Relaxed structures from a DFT study of O on C's site at the Si core of the 30° Shockley partial in SiC (F-43m)

They can include metastable forms and reference structures, such as a clean host or a free molecule. Learned potentials proposed many of the starting structures, and made any amorphous part.

The host alone in the dipole's cell (288 C and 288 Si atoms), relaxed in r2SCAN:
576
Lattice="16.4965 -15.1155 0.7512 15.6266 15.1155 -0.6638 0 0 12.3218" pbc="T T T"
C 9.608 7.229 -0.273
Si 20.34 5.346 -0.167
C 20.321 7.225 -0.172
Si 11.404 7.853 -0.189
Si 22.092 7.86 -0.228
C 11.424 9.748 -0.168
C 16.853 2.197 -0.055
Si 13.272 2.825 -0.091
Si 18.617 2.83 -0.08
C 13.223 4.71 -0.142
C 18.572 4.714 -0.124
Si 15.004 5.337 -0.122
C 14.987 7.223 -0.132
Si 16.767 7.85 -0.128
C 16.771 9.736 -0.104
Si 13.22 10.37 -0.107
Si 18.548 10.361 -0.123
C 18.569 12.247 -0.071
Si 11.667 0.3 0.041
Si 16.935 0.311 0.031
C 13.268 12.261 -0.037
Si 15.068 12.898 -0.018
C 9.974 -0.363 0.115
Si 9.988 -2.252 0.229
Si 20.633 -2.188 0.179
C 22.52 -5.333 0.318
C 24.322 -2.76 0.333
Si 8.252 -4.816 0.366
Si 24.315 -4.681 0.387
C 8.273 -2.995 0.36
C 6.463 -5.392 0.453
Si 4.706 -2.234 0.548
Si 26.15 -2.174 0.653
C 4.735 -0.337 0.658
Si 3.048 0.319 0.744
C 31.684 -0.322 0.844
Si 29.929 0.317 0.896
C 3.237 2.21 0.914
C 26.304 -0.285 0.954
Si 5.058 2.821 0.974
Si 26.524 2.894 1.136
C 5.098 4.714 1.058
C 26.545 4.766 1.169
Si 6.904 5.319 1.19
Si 8.708 7.873 1.241
C 7.368 -0.502 1.259
C 8.785 2.145 1.317
C 24.752 2.348 1.256
C 10.525 4.702 1.328
Si 22.994 5.388 1.286
C 22.983 7.256 1.295
Si 10.565 2.809 1.384
Si 21.272 2.846 1.401
C 15.903 4.71 1.427
C 21.235 4.728 1.365
Si 12.314 5.334 1.381
Si 17.677 5.339 1.416
C 12.304 7.225 1.365
C 17.658 7.223 1.407
Si 19.432 7.85 1.379
Si 14.093 7.851 1.405
C 14.106 9.741 1.432
C 19.43 9.73 1.399
Si 15.892 10.369 1.447
C 23.088 -0.31 1.491
C 14.18 2.195 1.473
C 19.516 2.205 1.465
Si 15.951 2.825 1.473
C 15.934 12.259 1.509
Si 17.72 12.894 1.497
C 12.524 -0.325 1.619
C 17.845 -0.318 1.583
Si 9.001 0.269 1.571
Si 14.279 0.31 1.583
Si 19.6 0.32 1.551
Si 24.728 0.529 1.591
C 14.402 -12.902 1.692
Si 16.185 -12.272 1.672
C 16.231 -10.382 1.731
Si 18.017 -9.755 1.742
Si 16.22 -4.719 1.738
C 16.173 -2.834 1.688
Si 12.609 -2.21 1.706
Si 17.942 -2.203 1.684
Si 12.69 -9.737 1.779
C 12.69 -7.856 1.797
C 18.032 -7.864 1.765
Si 14.465 -7.231 1.765
Si 19.819 -7.238 1.8
C 14.446 -5.347 1.753
C 19.811 -5.346 1.781
Si 10.887 -4.734 1.816
Si 21.598 -4.712 1.829
C 10.855 -2.853 1.781
C 21.557 -2.822 1.764
Si 7.358 -2.304 1.841
Si 23.334 -2.158 1.785
C 23.415 -7.885 1.919
Si 9.135 -7.247 1.896
C 9.124 -5.379 1.909
C 25.22 -5.33 1.964
Si 5.576 -4.764 2.008
C 5.589 -2.892 2.037
Si 27.026 -4.727 2.112
Si 5.797 0.274 2.114
C 27.066 -2.833 2.188
Si 28.884 -2.216 2.263
C 2.19 -0.326 2.277
Si 0.442 0.315 2.327
C 29.031 -0.322 2.415
Si 27.297 0.324 2.504
C 5.989 2.154 2.505
C 27.379 2.225 2.646
Si 25.661 5.386 2.732
Si 7.816 2.745 2.78
Si 23.891 2.948 2.825
C 7.813 4.664 2.766
C 23.877 4.8 2.815
Si 9.607 5.32 2.841
C 9.608 7.228 2.808
C 22.164 2.225 2.941
C 13.219 4.707 2.939
Si 20.343 5.349 2.913
C 14.987 7.223 2.948
C 20.323 7.23 2.908
Si 11.404 7.854 2.892
Si 22.094 7.867 2.852
C 11.421 9.751 2.913
Si 22.224 0.332 3.041
C 11.482 2.184 2.967
C 16.856 2.198 3.024
Si 13.266 2.819 2.991
Si 18.619 2.831 3
C 18.574 4.715 2.955
Si 15.002 5.335 2.959
Si 16.769 7.851 2.952
C 16.777 9.74 2.976
Si 13.216 10.371 2.975
Si 18.558 10.367 2.957
C 13.26 12.263 3.047
C 18.6 12.258 3.007
C 15.191 -0.32 3.128
C 20.486 -0.31 3.119
Si 11.584 0.302 3.134
Si 16.945 0.312 3.109
Si 15.058 12.897 3.064
C 17.06 -12.904 3.201
Si 18.856 -12.275 3.213
C 13.511 -2.84 3.245
C 18.854 -2.832 3.249
Si 15.271 -2.206 3.216
C 9.79 -0.343 3.216
Si 13.529 -12.265 3.252
C 13.567 -10.376 3.303
C 18.905 -10.383 3.284
Si 20.702 -9.763 3.339
Si 15.346 -9.749 3.281
C 15.354 -7.861 3.302
Si 11.802 -7.235 3.35
Si 17.135 -7.234 3.302
C 11.786 -5.357 3.341
C 17.12 -5.347 3.288
Si 13.552 -4.723 3.294
Si 18.901 -4.719 3.304
Si 9.944 -2.219 3.314
Si 20.629 -2.194 3.264
C 10.032 -7.866 3.41
C 20.721 -7.865 3.355
Si 22.516 -7.239 3.431
C 22.522 -5.329 3.398
C 24.331 -2.75 3.41
C 6.455 -5.374 3.534
Si 8.217 -4.736 3.453
Si 24.318 -4.677 3.466
C 8.179 -2.818 3.452
Si 4.767 -2.243 3.623
Si 26.18 -2.185 3.73
C 4.947 -0.349 3.715
Si 3.147 0.303 3.807
C 31.655 -0.323 3.93
C 26.42 -0.318 4.047
Si 29.907 0.318 3.987
Si 24.774 0.527 3.957
C 3.261 2.198 3.988
Si 5.073 2.81 4.048
C 5.104 4.709 4.131
Si 26.538 2.902 4.222
C 24.781 2.342 4.342
C 26.551 4.771 4.251
Si 6.906 5.318 4.266
Si 8.708 7.873 4.321
C 8.75 2.127 4.417
C 10.517 4.692 4.411
C 21.234 4.729 4.445
Si 22.992 5.391 4.373
C 12.302 7.222 4.445
C 22.982 7.257 4.375
C 19.512 2.205 4.545
Si 10.552 2.796 4.472
Si 21.267 2.847 4.484
C 15.904 4.71 4.507
Si 12.31 5.329 4.462
Si 17.678 5.339 4.496
C 17.657 7.222 4.488
Si 14.092 7.849 4.485
Si 19.432 7.848 4.46
C 14.106 9.74 4.511
C 19.428 9.728 4.483
Si 15.893 10.368 4.526
C 23.197 -0.273 4.596
Si 14.283 0.309 4.644
Si 19.589 0.32 4.64
C 14.183 2.195 4.55
Si 15.953 2.825 4.552
C 15.936 12.259 4.583
Si 17.723 12.895 4.568
C 12.532 -0.328 4.667
C 17.837 -0.318 4.668
C 14.395 -12.902 4.774
Si 16.18 -12.27 4.753
C 16.229 -10.38 4.812
Si 18.016 -9.751 4.823
C 18.032 -7.861 4.846
Si 14.465 -7.23 4.847
C 14.446 -5.346 4.836
Si 16.219 -4.719 4.82
C 10.855 -2.858 4.836
C 16.171 -2.834 4.771
C 21.574 -2.809 4.844
Si 12.609 -2.213 4.773
Si 17.939 -2.203 4.766
Si 8.928 0.262 4.823
Si 12.694 -9.734 4.861
C 12.692 -7.854 4.88
Si 19.821 -7.235 4.881
C 19.815 -5.341 4.862
Si 10.888 -4.738 4.883
Si 21.604 -4.704 4.91
Si 23.363 -2.14 4.873
C 23.416 -7.886 4.998
Si 9.135 -7.25 4.958
C 9.125 -5.383 4.955
C 25.219 -5.33 5.045
Si 5.573 -4.769 5.101
C 5.577 -2.901 5.15
Si 7.336 -2.297 5.102
Si 27.024 -4.727 5.197
C 27.061 -2.834 5.282
C 2.202 -0.324 5.322
Si 28.877 -2.21 5.351
Si 0.45 0.315 5.383
Si 5.72 0.291 5.367
C 29.006 -0.315 5.519
Si 27.251 0.336 5.604
C 5.956 2.178 5.604
C 7.34 -0.49 5.682
C 27.378 2.23 5.732
C 7.807 4.673 5.848
Si 25.656 5.388 5.811
Si 7.797 2.76 5.871
Si 23.896 2.907 5.894
C 23.88 4.779 5.89
Si 9.604 5.322 5.922
C 9.608 7.229 5.888
Si 22.091 7.86 5.933
C 11.499 2.185 6.045
C 22.16 2.226 6.016
C 13.223 4.71 6.019
C 18.572 4.714 6.037
Si 15.004 5.337 6.039
Si 20.34 5.346 5.994
C 14.987 7.223 6.029
C 20.321 7.225 5.989
Si 16.767 7.85 6.033
Si 11.404 7.853 5.972
C 11.424 9.748 5.993
Si 18.548 10.361 6.038
Si 22.258 0.344 6.104
C 16.853 2.197 6.106
Si 13.272 2.825 6.069
Si 18.617 2.83 6.081
C 16.771 9.736 6.057
Si 13.22 10.37 6.054
C 18.569 12.247 6.09
C 13.268 12.261 6.124
Si 15.068 12.898 6.143
C 15.174 -0.32 6.211
C 20.503 -0.304 6.182
Si 11.667 0.3 6.202
Si 16.935 0.311 6.192
C 17.063 -12.904 6.275
Si 13.528 -12.266 6.337
Si 18.86 -12.276 6.287
C 13.5 -2.836 6.327
C 18.857 -2.83 6.327
Si 15.265 -2.205 6.297
Si 20.633 -2.188 6.34
C 9.974 -0.363 6.276
C 13.568 -10.376 6.385
C 18.907 -10.384 6.358
Si 20.703 -9.767 6.415
Si 15.346 -9.749 6.362
C 15.356 -7.861 6.383
C 20.722 -7.868 6.434
Si 11.798 -7.231 6.431
Si 17.136 -7.234 6.383
C 11.776 -5.351 6.422
C 17.122 -5.346 6.368
Si 13.547 -4.72 6.375
Si 18.903 -4.718 6.384
Si 9.988 -2.252 6.39
C 10.023 -7.853 6.49
Si 22.516 -7.241 6.511
C 22.52 -5.333 6.479
Si 8.252 -4.816 6.527
Si 24.315 -4.681 6.548
C 8.273 -2.995 6.521
C 24.322 -2.76 6.494
C 6.463 -5.392 6.614
Si 4.706 -2.234 6.709
Si 26.15 -2.174 6.814
C 4.735 -0.337 6.819
Si 3.048 0.319 6.905
C 31.684 -0.322 7.005
C 26.304 -0.285 7.115
Si 29.929 0.317 7.057
C 3.237 2.21 7.075
Si 5.058 2.821 7.135
C 5.098 4.714 7.219
Si 26.524 2.894 7.297
C 26.545 4.766 7.33
C 7.368 -0.502 7.42
C 24.752 2.348 7.417
Si 6.904 5.319 7.35
Si 22.994 5.388 7.447
Si 8.708 7.873 7.402
C 8.785 2.145 7.478
Si 10.565 2.809 7.545
C 10.525 4.702 7.489
C 21.235 4.728 7.525
Si 12.314 5.334 7.542
C 12.304 7.225 7.526
C 22.983 7.256 7.456
Si 19.432 7.85 7.54
C 14.18 2.195 7.634
C 19.516 2.205 7.626
Si 15.951 2.825 7.634
Si 21.272 2.846 7.562
C 15.903 4.71 7.588
Si 17.677 5.339 7.577
C 17.658 7.223 7.568
Si 14.093 7.851 7.566
C 14.106 9.741 7.593
C 19.43 9.73 7.56
Si 15.892 10.369 7.608
C 17.845 -0.318 7.744
C 23.088 -0.31 7.651
Si 9.001 0.269 7.732
Si 14.279 0.31 7.744
Si 19.6 0.32 7.712
C 15.934 12.259 7.67
Si 17.72 12.894 7.658
Si 16.185 -12.272 7.833
C 16.173 -2.834 7.849
Si 17.942 -2.203 7.845
C 12.524 -0.325 7.78
Si 24.728 0.529 7.753
C 14.402 -12.902 7.853
C 16.231 -10.382 7.892
Si 18.017 -9.755 7.903
Si 12.69 -9.737 7.94
C 18.032 -7.864 7.926
Si 14.465 -7.231 7.926
C 14.446 -5.347 7.914
C 19.811 -5.346 7.942
Si 16.22 -4.719 7.899
C 10.855 -2.853 7.942
C 21.557 -2.822 7.925
Si 12.609 -2.21 7.867
Si 23.334 -2.158 7.946
C 12.69 -7.856 7.958
Si 19.819 -7.238 7.961
Si 10.887 -4.734 7.977
Si 21.598 -4.712 7.99
Si 7.359 -2.304 8.002
C 23.415 -7.885 8.08
Si 9.135 -7.247 8.057
C 9.124 -5.379 8.07
C 25.22 -5.33 8.125
Si 5.576 -4.764 8.169
C 5.589 -2.892 8.198
Si 27.026 -4.726 8.273
C 27.066 -2.833 8.349
Si 5.797 0.274 8.275
Si 28.884 -2.216 8.423
C 2.19 -0.326 8.438
Si 0.442 0.315 8.488
C 29.031 -0.322 8.576
Si 27.297 0.324 8.665
C 5.989 2.154 8.666
C 27.379 2.225 8.807
Si 7.816 2.745 8.941
C 7.813 4.664 8.927
Si 25.661 5.386 8.892
Si 23.891 2.948 8.986
C 23.877 4.8 8.976
Si 9.607 5.32 9.002
C 9.608 7.228 8.969
Si 22.094 7.867 9.013
C 11.482 2.184 9.128
C 22.164 2.225 9.102
C 13.219 4.707 9.1
C 18.574 4.715 9.116
Si 15.002 5.335 9.12
Si 20.343 5.349 9.074
C 14.987 7.223 9.109
C 20.324 7.23 9.069
Si 11.404 7.854 9.053
Si 16.769 7.851 9.113
C 16.777 9.74 9.137
C 11.421 9.751 9.074
Si 13.216 10.371 9.135
Si 18.558 10.367 9.118
Si 22.224 0.332 9.202
C 16.856 2.198 9.185
Si 13.266 2.819 9.152
Si 18.619 2.831 9.161
C 13.26 12.263 9.207
C 18.6 12.258 9.168
Si 15.058 12.897 9.225
C 15.191 -0.32 9.289
C 20.486 -0.31 9.28
Si 11.584 0.302 9.294
Si 16.945 0.312 9.27
C 17.06 -12.904 9.362
Si 13.529 -12.265 9.413
Si 18.856 -12.275 9.374
C 18.905 -10.383 9.444
Si 15.346 -9.749 9.442
C 17.12 -5.347 9.449
C 13.511 -2.84 9.406
C 18.854 -2.832 9.41
Si 15.271 -2.206 9.377
Si 20.629 -2.194 9.425
C 9.79 -0.343 9.377
C 13.567 -10.376 9.464
Si 20.702 -9.763 9.5
C 15.354 -7.861 9.463
C 20.721 -7.865 9.516
Si 11.802 -7.235 9.51
Si 17.135 -7.234 9.463
C 11.786 -5.357 9.502
Si 13.552 -4.723 9.455
Si 18.901 -4.719 9.465
Si 9.944 -2.219 9.475
C 10.032 -7.866 9.571
Si 22.516 -7.239 9.592
C 22.522 -5.329 9.559
Si 8.217 -4.736 9.614
Si 24.318 -4.677 9.627
C 8.179 -2.818 9.613
C 24.331 -2.75 9.571
C 6.455 -5.374 9.695
Si 4.767 -2.243 9.784
Si 26.18 -2.185 9.891
C 4.947 -0.349 9.875
Si 3.147 0.303 9.968
C 31.655 -0.323 10.091
Si 29.907 0.318 10.148
Si 24.774 0.527 10.118
C 3.261 2.198 10.149
C 26.42 -0.317 10.208
Si 5.073 2.81 10.209
C 5.104 4.709 10.292
Si 26.538 2.902 10.383
C 26.551 4.771 10.411
Si 6.906 5.318 10.427
C 24.781 2.342 10.503
Si 22.992 5.391 10.534
C 22.982 7.257 10.536
Si 8.708 7.873 10.482
C 8.75 2.127 10.578
Si 10.552 2.796 10.633
Si 21.267 2.847 10.645
C 10.517 4.692 10.572
C 21.234 4.729 10.606
Si 12.31 5.329 10.623
C 12.302 7.222 10.606
C 17.657 7.222 10.649
Si 14.092 7.849 10.646
Si 19.432 7.848 10.621
C 19.428 9.728 10.644
C 14.183 2.195 10.711
C 19.512 2.205 10.706
Si 15.953 2.825 10.713
C 15.904 4.71 10.668
Si 17.678 5.339 10.657
C 14.106 9.74 10.672
Si 15.893 10.368 10.687
C 15.935 12.259 10.744
Si 17.723 12.895 10.729
C 12.532 -0.328 10.828
C 17.837 -0.318 10.829
C 23.197 -0.273 10.757
Si 14.283 0.309 10.805
Si 19.589 0.32 10.801
C 14.395 -12.902 10.935
Si 16.18 -12.27 10.914
C 16.171 -2.834 10.932
Si 12.609 -2.213 10.934
Si 17.939 -2.203 10.927
C 16.229 -10.38 10.973
Si 18.016 -9.751 10.984
Si 12.694 -9.734 11.022
C 12.692 -7.854 11.041
C 18.032 -7.861 11.006
Si 14.465 -7.23 11.008
Si 19.821 -7.235 11.042
C 14.446 -5.346 10.997
C 19.815 -5.341 11.022
Si 10.888 -4.738 11.044
Si 16.219 -4.719 10.981
C 10.855 -2.858 10.997
C 21.574 -2.809 11.005
Si 23.363 -2.14 11.034
Si 8.928 0.262 10.984
Si 9.135 -7.25 11.118
C 9.125 -5.383 11.115
Si 21.604 -4.704 11.071
C 23.416 -7.886 11.158
C 25.219 -5.33 11.206
Si 5.573 -4.769 11.262
C 5.576 -2.901 11.311
Si 7.336 -2.297 11.263
Si 27.024 -4.727 11.358
C 27.061 -2.834 11.443
Si 28.877 -2.21 11.512
C 2.202 -0.324 11.482
Si 0.45 0.315 11.544
Si 5.72 0.291 11.528
C 29.006 -0.315 11.68
C 7.34 -0.49 11.843
Si 27.251 0.336 11.765
C 5.956 2.178 11.765
C 27.378 2.23 11.893
Si 7.797 2.76 12.032
C 7.807 4.673 12.009
Si 25.656 5.388 11.972
Si 23.896 2.907 12.055
C 23.88 4.779 12.051
Si 9.604 5.322 12.083
C 11.499 2.185 12.206
C 22.16 2.226 12.177
C 20.503 -0.304 12.343
Si 22.258 0.344 12.264
C 17.063 -12.904 12.436
Si 18.86 -12.276 12.448
C 15.174 -0.32 12.372
Si 13.528 -12.266 12.497
C 13.568 -10.376 12.546
C 18.907 -10.384 12.519
Si 15.347 -9.749 12.523
C 15.356 -7.861 12.543
Si 17.136 -7.234 12.543
C 17.122 -5.346 12.529
Si 13.547 -4.72 12.536
Si 18.903 -4.718 12.545
C 13.5 -2.836 12.488
C 18.857 -2.83 12.488
Si 15.265 -2.205 12.458
Si 20.703 -9.767 12.576
C 20.722 -7.868 12.595
Si 11.798 -7.231 12.591
C 11.776 -5.351 12.583
C 10.023 -7.853 12.651
Si 22.516 -7.241 12.672
